Relaxed structures: amorphous Si48As20Se32

A learned potential made each cell by melting and quenching, and DFT then relaxed it at 0 K.

A cell of the glass, with its volume free (20 As, 32 Se and 48 Si atoms), relaxed in r2SCAN+rVV10:
100
Lattice="13.8066 0 0 0 13.8066 0 0 0 13.8066" pbc="T T T"
Se 7.516 7.424 0.22
As 6.044 11.145 0.609
Si 8.485 5.398 0.821
Se 7.369 0.795 0.881
Si 12.731 6.207 1.152
As 4.427 12.925 1.294
Se 2.738 7.507 1.37
Si 9.89 11.519 1.357
As 2.319 11.605 1.522
Se 11.633 13.034 1.543
Se 12.968 8.458 1.565
Si 10.662 8.274 1.684
Si 7.778 12.485 1.728
Se 0.457 4.734 2.048
Si 10.489 5.978 1.974
As 6.906 4.289 2.273
Si 3.185 9.517 2.424
Si 8.106 2.259 2.486
As 5.538 9.847 2.719
As 10.454 2.619 3.041
Se 9.7 9.897 2.986
Si 1.96 6.116 3.089
Si 5.192 12.113 3.365
Se 0.477 0.522 3.607
Se 3.53 4.507 3.673
Si 1.948 12.554 3.732
Si 12.423 12.968 3.696
Si 10.095 4.829 3.956
Se 7.08 7.333 4
As 7.417 12.435 4.112
Se 12.797 10.795 4.383
As 7.485 1.029 4.485
As 7.734 5.033 4.496
Si 2.369 9.203 4.592
Se 3.858 13.062 4.93
Si 9.782 1.487 5.009
As 12.631 7.517 4.97
Si 1.233 7.234 5.065
Si 1.106 11.044 5.229
Se 11.014 13.432 5.453
Se 13.243 3.647 5.566
Si 11.758 5.375 5.58
Si 4.293 5.269 5.722
Si 5.509 7.305 5.71
As 4.389 9.426 5.778
As 3.463 1.911 6.738
Si 7.131 1.854 6.759
Se 9.268 2.847 6.8
Si 2.359 6.076 6.81
Si 5.282 3.41 6.947
Se 9.868 9.376 7.033
Si 11.725 7.962 7.167
Si 0.669 4.527 7.292
Se 6.864 7.33 7.553
Si 1.484 11.127 7.565
As 0.236 0.668 7.748
As 10.997 5.805 7.811
Si 3.266 9.601 7.906
Si 1.63 2.564 7.996
Si 7.072 13.64 8.195
As 12.979 11.11 8.275
Se 9.495 13.449 8.3
As 4.124 0.247 8.401
Si 1.972 13.1 8.626
Si 2.729 7.461 8.732
Si 12.965 8.848 8.885
Se 5.618 4.374 8.999
Se 5.042 10.518 9.045
As 13.103 5.289 9.061
Si 5.895 8.432 9.304
Si 9.518 9.638 9.308
Se 11.568 2.257 9.515
Si 0.606 7.242 9.674
Si 9.895 11.908 9.879
Si 13.549 1.272 9.979
Se 7.357 1.204 10.191
Se 1.712 2.792 10.348
Si 3.723 1.406 10.432
Se 4.298 7.156 10.395
Si 5.702 2.675 10.541
Si 11.31 8.713 10.495
Si 12.241 11.872 10.455
Se 7.782 8.648 10.56
As 9.477 5.139 10.796
Si 1.738 12.478 10.906
Se 1.86 10.338 11.268
Si 10.97 3.385 11.425
As 13.481 13.51 11.7
Si 10.728 6.892 11.834
Se 8.758 12.18 11.873
Se 0.887 7.031 11.951
Se 3.444 13.652 12.019
As 12.226 10.192 12.157
Se 6.088 3.792 12.522
Se 12.863 3.731 12.632
Si 8.39 4.118 12.67
Si 12.771 6.023 12.661
Se 9.617 2.174 12.797
Si 9.996 10.582 12.988
Si 9.567 8.282 13.404

A cell of the glass, with its volume free (20 As, 32 Se and 48 Si atoms), relaxed in r2SCAN+rVV10:
100
Lattice="13.7943 0 0 0 13.7943 0 0 0 13.7943" pbc="T T T"
Si 10.288 7.041 0.025
Se 12.842 10.107 0.033
Si 1.779 12.352 0.055
As 1.526 0.968 0.297
As 2.46 6.257 0.967
Si 5.675 12.399 1.047
Se 10.102 9.05 1.147
As 6.729 6.999 1.209
Si 0.86 9.249 1.164
Se 12.032 0.113 1.379
Si 5.936 1.868 1.426
Se 4.093 3.182 1.611
Si 10.031 3.244 1.592
Si 12.863 5.477 1.718
Si 10.544 5.543 1.852
Se 5.763 10.298 1.939
Se 1.749 11.226 2.057
Si 7.829 3.004 2.379
As 0.029 3.374 2.354
Si 0.577 7.164 2.426
Si 8.463 8.2 2.504
Si 11.859 2.024 2.647
As 5.325 0.097 2.833
Si 7.337 5.275 2.813
As 9.025 12.261 2.936
Si 7.595 10.321 3.334
As 9.309 6.308 3.795
Si 7.397 13.716 3.976
Se 5.463 4.786 4.114
Se 12.38 11.245 4.099
Se 8.058 2.061 4.483
Si 0.5 4.155 4.498
As 12.614 7.654 4.506
Si 0.857 6.462 4.661
Si 12.191 1.156 4.923
Se 5.119 8.222 4.916
Se 1.932 10.1 4.937
Si 10.353 11.903 4.908
Se 2.473 3.143 5.125
Se 0.396 0.034 5.387
Si 13.497 9.604 5.405
Si 7.245 10.808 5.62
Si 5.575 6.199 5.842
Se 6.683 12.97 6.033
Se 10.574 0.079 6.15
Se 12.757 3.156 6.148
Se 9.413 10.372 6.321
Si 1.048 1.966 6.406
Si 2.129 6.768 6.664
Se 7.609 6.099 6.837
Si 5.854 9.328 6.794
Si 2.204 9.085 6.962
Se 4.002 5.654 7.381
As 0.058 9.726 7.812
Si 7.267 7.963 8.149
Se 4.047 9.886 8.118
As 11.027 6.621 8.184
Se 0.741 5.832 8.258
Se 1.954 2.355 8.438
Si 13.128 7.614 8.751
Si 9.426 8.081 9.274
As 6.399 11.926 9.437
Se 2.734 12.646 9.357
As 4.84 0.099 9.545
Se 10.806 9.939 9.467
Se 8.527 13.097 9.55
Se 13.128 13.713 9.622
Si 1.488 0.674 9.938
Se 6.028 7.508 10.026
As 8.711 4.666 10.072
Se 12.23 3.381 10.186
Si 10.963 5.349 10.228
Se 4.934 3.831 10.364
Si 9.579 11.399 10.688
Si 8.064 6.869 10.854
As 13.248 8.241 11.06
As 1.771 7.451 11.367
Si 6.545 11.474 11.732
Se 8.239 9.955 11.819
Si 12.858 12.992 11.778
Si 4.374 0.299 11.892
Si 2.435 1.564 11.962
Si 3.152 3.82 11.953
Si 11.823 6.603 12.048
Si 6.292 3.314 12.2
Se 4.661 10.287 12.195
As 0.53 11.139 12.21
Se 10.718 12.505 12.311
Si 8.446 4.196 12.371
Si 12.123 3.035 12.488
Si 1.547 5.468 12.668
Si 6.183 1.167 13.007
As 9.895 2.435 13.152
Si 13.101 5.049 13.214
Si 8.188 6.391 13.175
Si 3.989 12.225 13.208
Si 13.116 0.981 13.297
As 7.485 12.996 13.352
As 2.589 8.39 13.544
As 4.744 4.554 13.553

A cell of the glass, with its volume free (20 As, 32 Se and 48 Si atoms), relaxed in r2SCAN+rVV10:
100
Lattice="13.9172 0 0 0 13.9172 0 0 0 13.9172" pbc="T T T"
Si 12.997 2.818 0.303
Si 5.644 2.334 0.426
Si 5.331 11.225 0.486
Si 8.086 0.437 0.597
Si 9.597 4.403 0.643
Si 1.901 12.695 0.679
Si 3.355 2.057 0.757
Se 11.024 10.235 0.78
Si 5.653 6.492 0.979
Si 10.789 2.419 1.136
Se 12.644 6.893 1.059
Si 7.495 10.764 1.175
Se 2.562 4.106 1.356
Si 7.784 7.331 1.353
Se 7.317 2.099 2.003
Se 1.945 10.803 1.992
Si 0.523 3.321 2.126
Si 2.647 0.408 2.213
Se 8.019 12.722 2.214
As 9.169 5.798 2.467
Si 4.162 11.245 2.527
Se 2.148 7.286 2.733
Si 4.436 7.156 2.923
As 7.677 9.181 2.897
As 0.593 1.138 3.199
Se 10.636 1.628 3.297
Si 5.325 9.275 3.359
As 4.545 13.488 3.409
As 5.479 3.809 4.01
Si 7.803 4.652 4.014
Si 0.162 4.414 4.209
Se 12.042 5.45 4.406
Si 9.346 3 4.679
Si 1.976 6.005 4.665
Si 4.454 5.796 4.891
Si 0.616 2.342 5.288
As 3.087 13.498 5.409
As 8.134 6.366 5.643
Si 5.464 9.563 5.648
Se 6.565 11.598 5.767
As 11.1 3.929 6.034
Se 0.796 7.538 5.974
As 8.043 1.622 6.141
Si 5.88 2.686 6.105
Se 3.291 10.146 6.203
Se 2.498 3.177 6.292
Si 4.496 12.07 6.617
Se 11.339 0.523 6.659
Si 3.932 1.412 6.662
Si 6.033 6.073 6.735
Si 13.462 1.247 7.154
As 9.571 5.32 7.369
Si 6.224 8.284 7.508
Se 0.611 13.152 7.6
Si 8.316 3.329 7.811
As 6.004 4.07 8.088
Si 1.013 7.028 8.178
Se 8.952 12.636 8.234
Se 2.922 5.746 8.429
Se 8.225 9 8.445
Si 10.39 0.431 8.749
As 4.754 12.629 8.928
As 3.816 1 9.033
Se 13.489 2.715 8.956
As 4.83 9.355 9.054
Se 13.059 6.446 9.437
As 1.561 8.956 9.4
As 7.055 13.471 9.481
Si 1.627 13.897 9.519
Se 9.462 2.365 9.61
Si 3.452 7.592 9.72
Si 6.822 9.467 10.256
Se 11.799 13.53 10.383
Si 13.645 1.002 10.519
Se 1.994 12.028 10.826
Si 0.374 7.708 10.977
Si 6.94 11.701 11.088
Se 4.662 4.516 11.646
As 6.949 7.528 11.568
Si 3.612 6.568 11.799
Se 9.114 11.819 11.892
As 10.566 7.267 12.028
Se 13.467 9.502 12.146
Se 12.566 4.148 12.389
As 2.535 1.569 12.473
Se 1.46 6.328 12.491
Si 3.058 13.137 12.542
As 6.624 0.875 12.712
Si 5.41 12.75 12.661
Se 8.15 4.363 12.753
Si 0.201 1.162 12.899
Si 5.102 7.789 13.045
Si 8.624 7.989 13.143
Se 4.014 9.765 13.16
Si 11.943 8.506 13.495
Si 9.066 10.229 13.526
Se 10.173 0.746 13.64
Si 5.963 4.512 13.566
Si 11.307 5.645 13.567
Se 13.643 13.038 13.915

A cell of the glass, with its volume free (20 As, 32 Se and 48 Si atoms), relaxed in r2SCAN+rVV10:
100
Lattice="13.6357 0 0 0 13.6357 0 0 0 13.6357" pbc="T T T"
Se 2.289 5.709 0.021
Se 6.264 5.96 0.381
Si 10.632 6.859 0.415
Se 4.693 2.661 0.605
Si 2.086 0.342 0.684
Si 0.768 10.594 0.662
Se 12.424 5.469 0.885
Se 4.316 9.696 0.963
Se 7.758 9.862 1.091
As 9.61 3.459 1.235
Se 1.13 2.325 1.342
Se 12.427 9.866 1.586
Si 8.233 1.603 1.702
Si 7.869 4.976 1.847
Se 9.385 13.267 1.887
Si 2.636 10.688 2.113
Si 5.94 10.735 2.226
As 5.614 13.112 2.183
Si 3.21 12.91 2.437
As 9.514 6.568 2.483
Si 8.332 8.537 2.864
Se 1.224 6.958 3.242
Se 4.747 7.001 3.463
Si 1.46 2.16 3.613
Se 6.76 4.227 3.67
Se 13.499 12.582 3.92
Si 7.672 1.993 3.981
Si 8.536 13.271 4.059
Se 3.356 3.301 4.217
Se 9.815 9.62 4.239
Si 6.526 8.152 4.307
Se 2.581 10.186 4.34
Si 1.894 13.622 4.278
Se 13.117 2.923 4.399
Si 2.893 7.938 4.434
As 5.957 10.429 4.61
Se 9.812 2.654 4.716
Si 8.227 11.126 4.912
Si 10.173 0.498 5.444
As 0.307 6.364 5.432
Se 6.104 1.16 5.583
Si 12.421 13.512 5.758
Si 3.997 2.021 6.045
Se 9.097 5.847 6.168
As 12.418 8.212 6.188
Si 7.397 7.369 6.332
As 2.58 6.657 6.426
As 2.96 13.489 6.414
Si 13.511 1.933 6.579
As 0.395 9.974 6.823
As 1.315 4.028 7.036
As 8.31 11.378 7.288
Si 12.526 11.787 7.384
Si 9.7 1.024 7.712
Si 7.954 9.119 7.71
Se 5.688 6.729 7.815
Se 4.281 10.399 7.819
As 3.647 3.522 7.905
Si 1.272 0.676 7.962
As 11.719 2.312 8.102
Si 12.284 6.854 8.158
Se 8.294 2.774 8.259
Si 10.065 6.166 8.251
Si 10.441 11.355 8.364
Si 5.863 8.923 8.597
Si 1.899 7.163 8.714
Si 0.359 5.378 8.774
Si 10.156 3.889 9.08
As 1.086 9.421 9.12
Si 2.591 2.011 9.349
As 0.054 12.721 9.272
As 8.94 7.932 9.505
As 9.801 13.254 9.645
Se 5.891 13.405 9.608
Si 11.943 0.598 9.793
Si 12.7 8.431 9.833
Si 4.795 11.38 9.83
Si 10.655 9.563 9.922
Se 3.536 6.792 10.348
Si 3.929 0.524 10.561
Se 5.916 9.65 10.809
Si 13.443 4.496 10.91
Se 2.952 12.083 10.978
Si 11.182 3.511 11.217
As 1.715 3.039 11.327
As 7.205 2.982 11.642
Si 3.226 4.922 11.708
Se 11.942 1.443 11.921
Si 13.324 8.09 12.058
Se 10.303 10.382 12.076
Se 9.41 6.27 12.194
Si 9.305 3.977 12.588
Se 1.547 9.322 12.556
Si 5.456 4.289 12.686
Si 0.178 5.923 12.746
Si 3.93 0.782 12.895
Si 11.564 8.909 13.337
As 5.812 13.02 13.316
Se 0.337 12.729 13.526
Si 6.735 1.574 13.551

A cell of the glass, with its volume free (20 As, 32 Se and 48 Si atoms), relaxed in r2SCAN+rVV10:
100
Lattice="13.8403 0 0 0 13.8403 0 0 0 13.8403" pbc="T T T"
As 1.33 2.457 0.043
Se 9.623 8.907 0.02
Se 7.219 6.039 0.062
Si 13.055 5.869 0.163
Si 13.705 9.366 0.243
Si 8.787 12.359 0.344
Si 7.759 3.846 0.509
Si 9.324 6.702 0.642
Si 0.386 0.336 0.665
As 10.156 3.432 0.744
As 6.358 9.87 0.907
As 3.003 11.755 0.872
Se 11.946 0.589 1.224
Si 5.088 1.762 1.252
Si 0.138 4.077 1.326
As 12.722 7.708 1.64
Si 1.223 10.477 1.799
Si 2.868 2.005 1.878
Si 1.977 5.337 1.9
Si 11.802 12.089 1.85
Si 6.111 13.598 1.922
As 8.153 1.087 2.243
Si 4.608 10.667 2.309
Si 2.061 13.553 2.286
As 6.712 3.102 2.485
As 9.597 11.521 2.504
Si 10.553 4.333 2.949
Se 9.637 6.463 2.95
Si 0.744 7.036 2.971
As 13.733 11.952 3.188
Se 3.01 3.879 3.313
Si 12.863 4.09 3.367
Si 1.733 9.02 3.596
Si 4.025 9.066 3.931
As 5.429 12.273 3.85
Se 5.1 6.999 4.033
As 8.862 13.165 4.331
Si 3.109 13.069 4.364
Se 13.318 2.142 4.465
Se 13.488 5.911 4.648
Se 9.68 3.269 4.842
Si 0.443 10.43 4.957
As 3.448 1.441 5.195
As 11.095 13.389 5.501
Si 11.379 1.912 5.695
Se 12.282 9.564 5.682
As 5.831 1.181 5.914
As 1.619 12.231 6.081
Si 4.259 9.697 6.153
Se 8.094 11.627 6.204
Si 5.363 6.705 6.343
Se 6.893 5.008 6.644
Se 2.323 8.418 6.707
Se 1.955 4.88 7.162
As 6.194 8.805 7.162
Si 3.676 11.677 7.241
Si 5.636 3.163 7.265
Si 9.766 12.616 7.325
As 2.472 1.242 7.479
Si 4.569 0.057 7.602
Si 3.382 6.603 7.556
Se 12.014 2.564 7.843
Si 3.423 3.344 7.987
Si 12.084 9.39 7.975
Se 10.945 7.427 8.314
Si 10.955 11.274 8.781
Se 9.124 0.405 8.861
Si 4.945 8.983 9.219
Se 0.177 9.451 9.164
Se 12.633 12.81 9.22
Si 11.326 0.877 9.261
Se 3.601 10.883 9.407
Si 5.831 2.488 9.529
Se 5.559 0.195 9.664
Se 3.946 7.001 9.749
Se 3.85 3.482 10.24
Se 0.756 5.689 10.54
Se 7.42 11.306 10.452
Se 7.693 3.17 10.64
Si 11.317 7.322 10.598
Se 7.875 7.557 10.688
Si 13.625 7.796 10.68
Si 9.653 10.843 10.72
Si 6.428 9.288 10.987
Se 10.67 5.163 11.083
Se 11.759 1.915 11.29
Si 9.666 8.656 11.548
As 1.255 8.701 12.302
Si 10.474 12.013 12.559
Si 7.089 2.289 12.697
Si 1.119 6.395 12.705
Se 0.259 12.697 12.735
Si 10.792 0.492 12.823
As 4.875 1.81 12.82
Se 5.042 9.118 12.814
Si 10.877 5.366 13.368
Si 12.442 11.269 13.575
Si 8.666 0.803 13.707
Se 3.074 5.763 13.763
As 6.487 12.144 13.832

A cell of the glass, with its volume free (20 As, 32 Se and 48 Si atoms), relaxed in r2SCAN+rVV10:
100
Lattice="13.6958 0 0 0 13.6958 0 0 0 13.6958" pbc="T T T"
Si 9.753 3.257 0.003
Si 11.907 0.668 0.195
As 13.166 5.064 0.341
Se 10.72 12.451 0.647
As 0.48 2.818 0.738
As 10.811 5.182 0.915
Se 0.118 9.001 1.018
Si 1.688 7.232 1.134
Se 7.194 12.145 1.254
Si 8.459 1.87 1.415
As 7.878 6.454 1.539
Se 4.172 2.562 1.724
Si 6.154 8.056 1.792
Se 10.083 9.289 1.934
Si 9.037 13.358 1.926
Si 12.467 1.931 2.149
As 3.692 0.225 2.246
Si 3.805 7.877 2.156
Si 2.093 3.363 2.374
As 6.425 4.802 2.594
Si 12.259 9.19 2.733
Si 11.537 3.974 2.803
Si 1.511 5.621 2.816
As 3.095 10.071 2.831
Si 5.806 12.901 2.915
Se 0.251 12.415 3.209
Si 7.918 3.07 3.358
Si 6.797 9.247 3.713
Si 5.062 10.904 3.83
Si 13.131 5.327 3.895
Si 13.424 0.815 4.017
Si 9.168 9.404 4.075
Se 3.259 6.587 4.159
Si 12.313 7.455 4.214
Si 1.617 2.173 4.315
Si 12.429 11.026 4.29
As 9.334 13.534 4.278
As 9.983 3.521 4.465
Se 3.531 0.882 4.663
Si 6.883 5.638 4.73
Si 2.488 8.805 4.768
Si 6.945 0.003 4.875
Si 10.143 11.398 4.956
Si 10.218 7.576 5.308
Se 6.105 7.74 5.329
Si 7.045 2.309 5.472
Si 9.123 5.486 5.463
Si 0.31 8.356 5.546
As 2.061 3.802 5.915
Se 12.418 0.477 6.031
As 5.458 4.142 5.966
Si 4.432 11.492 5.98
Si 13.657 4.857 6.148
As 13.452 10.472 6.389
As 2.58 12.968 6.469
Se 3.544 9.485 6.731
Se 6.475 12.292 6.717
As 8.947 2.124 7.046
Se 0.805 6.818 7.126
Se 10.039 11.521 7.27
Si 8.738 4.443 7.574
Se 10.59 7.815 7.572
Si 13.264 1.974 7.654
As 12.157 3.984 7.656
Si 11.581 9.862 7.703
As 3.58 0.998 8.003
As 1.8 2.704 8.037
Si 6.485 4.936 7.985
As 6.947 7.252 8.625
Se 2.012 11.62 9.072
Se 8.106 1.208 9.202
Se 3.122 7.401 9.406
Se 12.584 0.673 9.467
As 9.646 4.597 9.716
Se 5.603 3.847 9.777
Si 2.509 0.031 9.929
Se 12.072 10.09 9.938
Se 5.601 10.257 9.88
Se 12.933 6.019 10.07
Si 5.225 7.968 10.125
Si 7.792 3.199 10.28
Si 8.147 6.264 10.463
Si 3.682 11.182 10.644
Si 0.585 1.035 10.955
Si 1.839 8.244 11.128
As 13.129 8.256 11.172
Se 1.545 3.132 11.297
Se 4.165 13.25 11.47
Si 0.322 5.02 11.827
Se 9.202 7.567 12.057
Se 11.049 2.036 12.274
Se 2.568 10.09 12.284
Si 5.573 7.251 12.353
Si 7.751 3.648 12.568
Si 1.996 6.494 12.644
Si 7.501 6.031 12.716
Se 0.112 13.45 12.845
Se 4.085 5.593 12.965
Se 6.771 1.769 13.548
Se 5.829 9.226 13.55
